Relaxed structures: amorphous Si70Ca30 oxynitride with 19% N

A learned potential made each cell by melting and quenching, and DFT then relaxed it at 0 K.

A cell of the glass, with its volume free (Ca12N12O50Si28), relaxed in r2SCAN+rVV10:
102
Lattice="10.9039 0 0 0 10.9039 0 0 0 10.9039" pbc="T T T"
Si 4.95 2.55 0.273
Ca 4.637 6.003 0.365
Si 1.509 0.917 0.477
Ca 7.037 8.733 0.496
O 2.871 10.882 0.627
O 3.743 3.547 0.705
N 9.131 5.452 0.81
O 3.483 8.37 0.793
N 9.564 9.713 0.772
Si 10.8 4.645 1.137
O 10.024 3.108 1.157
O 1.523 4.125 1.532
O 0.947 8.047 1.517
O 5.448 1.79 1.589
Si 10.406 8.641 1.884
N 0.852 1.101 2.032
Si 2.523 7.767 1.986
O 5.692 5.051 2.097
O 3.027 6.285 2.12
Si 8.98 10.573 2.2
O 9.282 7.576 2.315
O 8.992 1.275 2.447
Si 10.409 2.127 2.363
O 7.445 10.142 2.398
Si 9.12 5.967 2.462
N 6.335 7.748 2.486
Ca 4.184 0.275 2.616
N 10.605 5.233 2.821
Ca 6.893 3.096 2.852
Ca 3.497 4.146 2.933
Si 6.298 6.201 3.078
N 10.176 9.801 3.136
O 2.667 8.751 3.306
Si 6.634 9.081 3.441
O 2.968 1.876 3.649
N 7.881 5.513 3.555
Si 1.428 1.544 3.667
N 0.176 2.748 3.816
O 5.395 9.975 3.918
Si 0.136 4.44 4.302
O 5.334 3.542 4.452
O 5.407 6.188 4.464
Si 10.826 10.017 4.634
O 0.975 0.349 4.711
O 7.644 8.898 4.717
O 8.173 3.066 4.799
O 1.775 4.655 4.783
Si 2.361 8.538 4.911
Si 8.359 4.669 5.064
O 0.701 8.668 5.13
Si 5.543 4.826 5.35
O 2.7 6.993 5.258
N 9.978 4.972 5.539
O 2.939 9.71 5.795
O 9.701 10.361 5.769
Si 2.64 5.516 5.876
O 7.022 5.029 6.109
Si 8.318 9.4 6.109
Ca 5.082 10.272 6.077
O 4.193 5.071 6.299
Ca 8.683 1.737 6.56
O 7.415 10.586 6.776
N 8.766 8.028 6.984
Ca 10.828 6.438 7.34
O 2.102 5.319 7.392
O 4.773 8.507 7.383
Ca 1.251 9.991 7.448
O 4.853 0.992 7.485
O 1.879 7.936 7.68
O 3.425 3.301 8.035
Ca 6.281 6.961 7.961
O 2.293 1.032 8.168
O 10.669 2.074 8.173
Si 3.419 8.074 8.167
Si 3.795 1.778 8.345
O 7.304 2.528 8.288
Si 3.573 4.934 8.378
O 5.414 4.714 8.571
Si 8.797 8.388 8.606
O 4.001 6.612 8.68
O 10.019 9.45 8.922
Ca 6.551 0.238 8.96
Si 1.006 1.591 9.057
Si 6.655 3.785 9.051
O 7.404 8.927 9.181
O 8.034 4.718 9.261
O 3.188 9.298 9.3
O 9.237 6.981 9.399
O 4.47 1.666 9.872
Ca 9.31 2.83 9.86
O 2.903 4.953 9.899
O 8.668 0.658 9.999
N 0.528 0.264 10.123
Si 9.871 10.511 10.186
Si 8.296 5.966 10.346
N 1.72 2.344 10.405
O 0.451 4.668 10.456
O 6.826 6.613 10.509
O 6.288 3.347 10.605
Si 3.758 9.688 10.763
O 5.302 10.04 10.815
Si 2.06 3.947 10.882

A cell of the glass, with its volume free (Ca12N12O50Si28), relaxed in r2SCAN+rVV10:
102
Lattice="11.0319 0 0 0 11.0319 0 0 0 11.0319" pbc="T T T"
Si 0.448 7.292 0.116
O 2.296 0.451 0.493
O 9.242 2.523 0.541
Si 7.283 6.444 0.492
Ca 3.669 6.261 0.637
O 5.039 0.687 0.826
Si 3.671 10.735 0.874
O 8.172 9.604 1.073
N 1.846 3.085 1.162
Ca 10.7 4.302 1.207
O 5.867 6.739 1.218
O 8.376 6.143 1.63
Ca 5.984 9.12 1.567
N 0.482 6.685 1.692
O 4.247 4.279 1.792
Si 8.375 2.311 1.887
N 6.693 2.635 1.91
Si 5.571 1.428 2.226
Si 3.097 3.243 2.292
Ca 9.488 7.99 2.53
O 3.565 10.319 2.46
O 3.025 7.421 2.578
O 8.724 0.931 2.725
O 9.104 3.468 2.843
O 6.269 0.104 2.943
Si 1.394 7.364 2.923
N 4.021 1.867 2.984
Ca 6.364 4.95 2.989
O 5.233 8.635 3.578
N 0.881 8.751 3.642
Si 7.781 10.975 3.596
Si 3.365 0.366 3.675
O 2.373 3.69 3.744
Si 4.102 7.57 3.804
N 8.17 9.393 3.947
O 1.746 0.392 4.028
O 4.723 6.087 4.093
O 1.414 6.171 4.134
Si 9.22 3.887 4.411
O 10.806 4.241 4.462
Si 1.321 4.615 4.519
Si 0.902 10.117 4.579
O 8.17 5.05 4.678
O 4.151 0.22 5.069
O 7.454 0.568 5.113
O 10.399 10.465 5.051
Si 9.266 9.256 5.217
O 9.872 7.741 5.3
O 3.506 7.622 5.36
O 8.988 2.668 5.468
Ca 5.69 9.571 5.594
Ca 3.582 2.45 5.697
O 5.416 4.695 5.738
Si 4.734 6.341 5.849
O 1.851 4.448 6.048
Ca 1.156 7.444 6.01
Si 7.914 1.699 6.147
O 1.588 9.745 6.074
Ca 8.032 6.621 6.233
O 5.984 7.314 6.18
O 6.541 2.503 6.502
N 8.559 9.337 6.814
Si 5.98 3.917 7.013
O 3.872 6.007 7.259
O 8.426 0.953 7.521
O 2.609 1.56 7.486
Si 1.027 4.258 7.479
N 0.116 2.916 7.616
O 0.133 5.672 7.569
Si 1.251 9.969 7.665
O 7.025 4.889 7.812
O 6.212 10.536 7.845
O 0.359 0.262 7.943
O 4.634 3.564 7.869
O 0.124 8.738 7.904
Si 7.797 10.467 7.907
Si 1.141 1.71 8.139
Si 9.54 8.742 8.087
O 9.239 7.126 8.345
Si 3.762 4.896 8.456
O 2.203 4.479 8.583
N 2.609 9.767 8.587
Ca 4.264 0.466 8.733
Si 10.156 5.864 8.837
O 9.23 4.545 9.038
N 8.761 9.796 9.245
Si 7.629 4.321 9.253
Ca 9.55 1.941 9.425
O 7.239 2.801 9.41
O 0.998 1.876 9.813
O 4.392 5.242 9.859
Si 2.799 8.947 9.999
O 3.6 2.19 10.144
O 10.848 5.985 10.28
O 7.105 5.127 10.544
N 1.924 7.671 10.507
O 7.699 7.655 10.508
Si 8.688 8.956 10.758
Si 2.2 2.012 10.936
Ca 5.355 3.331 10.871
N 4.094 9.451 10.922
O 10.237 8.402 11.012

A cell of the glass, with its volume free (Ca12N12O50Si28), relaxed in r2SCAN+rVV10:
102
Lattice="11.1946 0 0 0 11.1946 0 0 0 11.1946" pbc="T T T"
O 8.647 8.575 0.308
O 4.563 3.509 0.442
O 5.327 6.108 0.358
O 7.092 4.105 0.472
O 7.065 10.524 0.459
N 1.827 10.714 0.482
Si 2.31 7.333 0.643
Ca 7.943 1.579 0.722
Ca 9.26 6.427 0.754
Si 0.555 9.715 0.823
Si 4.941 1.956 0.874
O 1.977 5.745 0.882
O 4.594 10.173 0.95
N 10.774 4.494 0.952
Si 5.552 4.691 1.002
O 0.841 8.123 1
O 3.479 1.328 1.404
Si 7.634 9.287 1.357
Si 3.225 10.877 1.355
Ca 0.958 1.602 1.693
O 9.854 1.091 1.834
Si 0.894 5.009 1.82
O 3.162 7.878 1.872
N 6.153 1.934 2.036
O 6.724 8.255 2.112
O 11.153 10.071 2.351
O 8.515 10.033 2.542
O 1.711 3.753 2.557
O 5.218 4.866 2.661
Si 9.822 10.979 2.744
O 2.916 10.551 2.959
O 0.501 6.039 3.056
O 9.219 7.08 3.105
Ca 4.897 7.398 3.099
Ca 1.569 8.452 3.431
Si 6.154 1.791 3.678
O 2.149 1.64 3.897
Si 10.372 6.442 3.976
Si 3.293 0.476 4.096
O 4.758 1.072 4.103
Si 2.028 3.27 4.08
O 9.909 0.112 4.319
O 7.445 1.006 4.309
Si 5.109 4.487 4.294
Ca 7.626 8.567 4.312
O 6.072 3.2 4.522
O 5.497 9.31 4.537
O 9.855 5.107 4.761
O 0.649 3.412 4.924
N 3.377 3.937 4.869
O 11.1 7.569 4.967
N 3.145 8.018 4.977
Si 8.797 0.923 5.231
N 5.494 5.824 5.201
O 9.318 2.516 5.347
Si 4.185 9.31 5.425
Si 10.352 3.751 5.458
N 3.19 10.821 5.541
O 8.275 8.689 6.378
Si 3.27 3.651 6.574
Si 3.017 7.69 6.621
Si 11.114 7.951 6.595
N 8.703 0.283 6.757
Si 5.148 5.74 6.841
O 10.687 9.499 6.825
O 3.252 2.048 6.949
Si 3.49 0.465 6.959
O 10.46 3.976 7.074
N 4.196 8.872 7.142
O 3.589 6.294 7.233
O 1.488 7.836 7.186
Si 9.046 9.865 7.219
O 4.677 4.118 7.261
O 1.917 4.115 7.387
O 10.4 6.8 7.413
O 5.069 0.225 7.479
Ca 9.086 2.119 8.028
Si 0.54 3.481 8
O 6.122 6.304 7.965
O 0.324 1.912 8.117
Ca 8.28 7.083 8.115
Si 4.517 10.034 8.331
O 2.937 10.922 8.348
Ca 5.346 2.305 8.691
N 8.843 9.536 8.861
O 7.246 3.292 8.985
Ca 0.823 6.558 9.099
O 0.272 4.276 9.425
Ca 0.997 0.317 9.545
Ca 4.87 7.22 9.722
N 5.317 9.576 9.665
O 8.372 5.641 9.957
O 10.378 7.531 10.12
Si 7.886 4.16 10.187
Si 9.608 8.942 10.166
O 2.654 7.479 10.282
O 9.24 3.11 10.417
N 5.428 1.136 10.655
Si 10.834 3.511 10.802
O 10.675 10.068 10.835
O 0.465 2.137 10.873
Si 5.58 10.663 10.907

A cell of the glass, with its volume free (Ca12N12O50Si28), relaxed in r2SCAN+rVV10:
102
Lattice="11.0435 0 0 0 11.0435 0 0 0 11.0435" pbc="T T T"
Ca 3.502 5.73 0.15
O 7.952 9.483 0.165
O 7.377 3.891 0.267
Si 8.012 5.418 0.273
O 10.485 8.509 0.447
Ca 6.245 10.744 0.43
N 10.356 2.511 0.459
Si 10.805 4.139 0.652
O 9.553 5.232 0.716
O 5.201 7.824 0.774
Si 3.028 2.638 0.851
Si 3.876 8.773 0.986
Si 9.265 9.421 1.022
O 9.926 10.942 1.208
O 7.419 6.374 1.411
O 2.629 7.836 1.511
O 3.991 1.529 1.556
Si 10.466 1.353 1.793
O 6.65 1.449 1.885
Si 5.92 6.842 1.94
N 2.797 3.791 2.045
N 4.94 5.547 2.027
O 4.25 9.954 1.952
O 0.376 4.394 2.077
O 0.943 0.997 2.291
Ca 10.291 6.834 2.45
O 8.884 8.65 2.514
Si 5.262 1.686 2.59
Ca 7.877 3.218 2.707
Si 4.233 4.381 2.91
O 9.598 1.899 3.028
O 1.419 6.235 3.081
Si 2.095 7.745 3.079
O 5.328 3.186 3.236
Si 1.685 4.554 3.177
Ca 2.707 10.872 3.319
N 6.282 7.694 3.392
O 7.096 10.248 3.391
N 0.942 8.842 3.524
Si 7.643 8.738 3.587
O 4.87 0.677 3.821
O 9.185 5.001 3.761
N 3.45 7.658 4.084
N 3.228 4.757 4.215
O 0.692 3.9 4.393
Si 6.036 10.787 4.536
Ca 10.996 1.132 4.638
Si 5.053 8.041 4.618
Si 10.36 4.673 4.801
Si 3.43 6.205 5.007
O 8.223 8.386 5.1
Si 0.7 9.374 5.139
O 6.966 0.915 5.229
O 10.796 6.18 5.348
O 1.743 10.656 5.34
N 5.418 9.485 5.386
N 10.274 10.124 5.546
O 4.907 6.647 5.653
O 9.674 4.005 6.13
O 2.366 6.096 6.256
O 0.959 8.208 6.331
Si 9.048 9.325 6.29
Ca 8.505 6.339 6.401
O 0.287 1.965 6.63
Si 0.819 6.604 6.561
Si 7.477 0.866 6.764
O 8.723 1.831 7.013
O 7.905 10.335 7.003
Si 10.056 2.754 7.153
O 9.266 8.181 7.415
Ca 1.447 0.237 7.575
O 6.19 1.287 7.613
O 6.649 6.491 7.634
Ca 5.992 9.007 7.769
Ca 3.954 6.298 7.942
N 0.287 5.92 7.99
O 3.847 8.537 8.078
N 3.573 1.416 8.565
O 2.029 3.742 8.617
O 7.014 3.979 8.735
N 10.33 3.336 8.753
Si 5.172 0.983 8.869
Si 0.57 4.521 8.869
Si 6.631 5.587 8.953
O 1.372 9.392 9.018
Ca 10.63 7.884 9.234
Si 2.766 8.572 9.266
O 5.534 10.538 9.339
O 10.836 0.689 9.438
Si 2.871 2.606 9.453
O 2.518 7.02 9.648
O 5.219 5.696 9.681
O 8.38 1.867 9.838
Si 10.027 2.002 9.864
O 7.922 6.105 9.87
Si 7.139 2.9 9.961
O 5.847 1.942 10.099
O 0.687 4.776 10.515
O 3.727 3.472 10.622
O 3.297 9.382 10.636
O 2.022 1.891 10.809
Ca 1.007 10.59 10.976

A cell of the glass, with its volume free (Ca12N12O50Si28), relaxed in r2SCAN+rVV10:
102
Lattice="11.5314 0 0 0 11.5314 0 0 0 11.5314" pbc="T T T"
Si 3.05 1.673 0.108
Ca 10.307 4.753 0.13
O 9.031 11.35 0.136
Si 7.442 2.826 0.501
O 4.624 1.9 0.581
O 1.49 7.908 0.571
O 9.026 2.497 0.658
Si 5.518 9.595 0.688
O 11.177 1.173 0.779
O 6.106 11.208 0.82
O 7.227 4.436 0.87
N 6.852 8.476 0.912
Si 9.591 1.012 1.04
O 8.693 6.57 1.002
O 10.985 10.009 1.115
O 0.506 3.516 1.437
Si 5.531 0.98 1.619
N 2.255 1.397 1.624
O 2.927 4.501 1.558
Si 0.65 1.9 1.793
O 6.768 2.096 1.867
Ca 5.077 4.158 1.99
Si 7.888 5.547 1.999
O 0.85 5.934 2.117
Si 1.269 7.526 2.182
N 4.936 9.028 2.238
Si 1.495 4.5 2.345
Si 6.342 8.038 2.522
Si 10.765 9.5 2.641
O 9.299 0.869 2.678
O 2.607 10.46 2.663
O 8.889 4.668 2.848
N 6.567 6.31 2.849
O 9.152 9.308 2.826
Si 3.053 0.501 2.934
O 2.724 7.738 2.897
N 4.702 0.673 2.979
N 0.145 8.246 3.103
Si 3.508 9.151 3.168
N 0.172 1.68 3.407
O 11.02 10.673 3.805
Si 10.463 0.645 3.858
N 1.512 3.923 3.933
O 6.998 8.77 3.883
Ca 8.076 2.749 4.045
O 4.911 4.429 4.118
Si 8.572 9.035 4.324
O 2.545 1.172 4.378
Ca 5.827 10.778 4.437
Si 1.368 2.264 4.512
Si 6.005 5.56 4.496
O 3.953 9.444 4.662
O 10.207 3.742 5.056
Si 0.323 4.337 5.139
O 7.225 4.596 5.068
O 9.381 7.952 5.132
O 8.512 10.414 5.221
Ca 9.163 5.784 5.282
N 9.848 1.12 5.408
O 6.633 1.33 5.497
O 0.127 5.844 5.469
O 5.601 6.718 5.499
Ca 0.257 8.018 5.468
N 0.68 2.786 6.011
Si 10.5 2.527 6.19
Si 9.206 11.348 6.399
Ca 5.82 3.27 6.509
Ca 4.566 8.426 6.466
O 5.791 10.53 6.645
Si 6.458 0.45 6.911
O 2.404 7.884 6.903
O 10.491 10.83 7.226
O 8.032 0.212 7.426
O 9.38 5.467 7.446
O 9.741 2.847 7.565
O 5.635 1.374 7.939
N 11.322 8.353 7.861
O 7.265 3.962 8.022
Si 1.48 8.394 8.08
Si 8.868 4.148 8.225
O 1.517 10.08 8.298
Si 11.318 10.001 8.403
Ca 9.733 7.016 8.986
O 1.921 7.874 9.603
O 9.136 4.385 9.821
Ca 5.39 0.602 10.001
Ca 6.648 4.854 10.015
N 11.098 10.405 9.991
O 7.604 6.949 10.158
O 3.084 0.521 10.566
O 11.245 6.506 10.608
O 6.762 2.455 10.682
Ca 2.108 10.072 10.655
O 2.114 5.614 10.821
Si 1.226 6.962 10.771
O 4.586 9.689 10.942
O 2.6 3.077 10.953
O 9.209 8.756 11.048
O 4.677 4.816 11.226
Si 10.102 10.116 11.249
Si 3.134 4.55 11.402
Si 8.028 7.722 11.487
